Relaxed crystal structures

Ti2SnC (P63/mmc), relaxed in r2SCAN:
{"group": "P6_3/mmc", "cell": {"a": 3.164, "c": 13.738}, "sites": [["Ti", "4f", "1/3", "2/3", 0.5809], ["Sn", "2c", "1/3", "2/3", 0.25], ["C", "2a", 0, 0, 0]]}

Ti2C (R-3m), relaxed in r2SCAN:
{"group": "R-3m", "cell": {"a": 3.078, "c": 14.462}, "sites": [["Ti", "6c", 0, 0, 0.2548], ["C", "3a", 0, 0, 0]]}

Ti2Sn (P63/mmc), relaxed in PBEsol:
{"group": "P6_3/mmc", "cell": {"a": 4.692, "c": 5.568}, "sites": [["Ti", "2a", 0, 0, 0], ["Ti", "2d", "1/3", "2/3", 0.75], ["Sn", "2c", "1/3", "2/3", 0.25]]}

Ti3SnC2 (P-3m1), relaxed in r2SCAN:
{"group": "P-3m1", "cell": {"a": 3.145, "c": 9.373}, "sites": [["Ti", "1a", 0, 0, 0], ["Ti", "2d", "2/3", "1/3", 0.2464], ["C", "2d", "1/3", "2/3", 0.137], ["Sn", "1b", 0, 0, 0.5]]}

Ti4SnC3 (R-3m), relaxed in r2SCAN:
{"group": "R-3m", "cell": {"a": 3.127, "c": 35.577}, "sites": [["Ti", "6c", 0, 0, 0.3666], ["Ti", "6c", 0, 0, 0.0999], ["C", "3a", 0, 0, 0], ["C", "6c", 0, 0, 0.2622], ["Sn", "3b", 0, 0, 0.5]]}

Ti3Sn2C2 (P-3m1), relaxed in r2SCAN:
{"group": "P-3m1", "cell": {"a": 3.153, "c": 12.223}, "sites": [["Ti", "1a", 0, 0, 0], ["Ti", "2d", "2/3", "1/3", 0.1909], ["C", "2d", "1/3", "2/3", 0.1047], ["Sn", "2c", 0, 0, 0.3793]]}

Ti3SnC2 (R3m), relaxed in r2SCAN:
{"group": "R3m", "cell": {"a": 3.126, "c": 28.263}, "sites": [["Ti", "3a", 0, 0, 0], ["Ti", "3a", 0, 0, 0.4161], ["Ti", "3a", 0, 0, 0.584], ["C", "3a", 0, 0, 0.7122], ["C", "3a", 0, 0, 0.2884], ["Sn", "3a", 0, 0, 0.1659]]}

Ti4SnC3 (P3m1), relaxed in r2SCAN:
{"group": "P3m1", "cell": {"a": 3.112, "c": 11.914}, "sites": [["Ti", "1b", "1/3", "2/3", 0.101], ["Ti", "1c", "2/3", "1/3", 0.9012], ["Ti", "1a", 0, 0, 0.3014], ["Ti", "1a", 0, 0, 0.7007], ["C", "1a", 0, 0, 0.0015], ["C", "1c", "2/3", "1/3", 0.2137], ["C", "1b", "1/3", "2/3", 0.7894], ["Sn", "1b", "1/3", "2/3", 0.4989]]}

TiSn (P6/mmm), relaxed in r2SCAN:
{"group": "P6/mmm", "cell": {"a": 5.724, "c": 4.79}, "sites": [["Ti", "3f", 0.5, 0, 0], ["Sn", "1a", 0, 0, 0], ["Sn", "2d", "1/3", "2/3", 0.5]]}

Ti2Sn (I4/mmm), relaxed in r2SCAN:
{"group": "I4/mmm", "cell": {"a": 3.937, "c": 14.88}, "sites": [["Ti", "4c", 0, 0.5, 0], ["Ti", "4e", 0, 0, 0.3297], ["Sn", "4e", 0, 0, 0.1415]]}

Ti2SnC (R3m), relaxed in PBEsol:
{"group": "R3m", "cell": {"a": 3.126, "c": 20.657}, "sites": [["Ti", "3a", 0, 0, 0.387], ["Ti", "3a", 0, 0, 0.6127], ["C", "3a", 0, 0, 0.0005], ["Sn", "3a", 0, 0, 0.8325]]}

Ti2SnC (P63/mmc), relaxed in PBEsol:
{"group": "P6_3/mmc", "cell": {"a": 3.14, "c": 13.62}, "sites": [["Ti", "4f", "1/3", "2/3", 0.5812], ["Sn", "2c", "1/3", "2/3", 0.25], ["C", "2a", 0, 0, 0]]}

Ti2SnC (P-6m2), relaxed in r2SCAN:
{"group": "P-6m2", "cell": {"a": 3.152, "c": 13.856}, "sites": [["Ti", "2h", "1/3", "2/3", 0.1681], ["Ti", "2i", "2/3", "1/3", 0.3297], ["C", "2g", 0, 0, 0.2475], ["Sn", "1e", "2/3", "1/3", 0], ["Sn", "1b", 0, 0, 0.5]]}
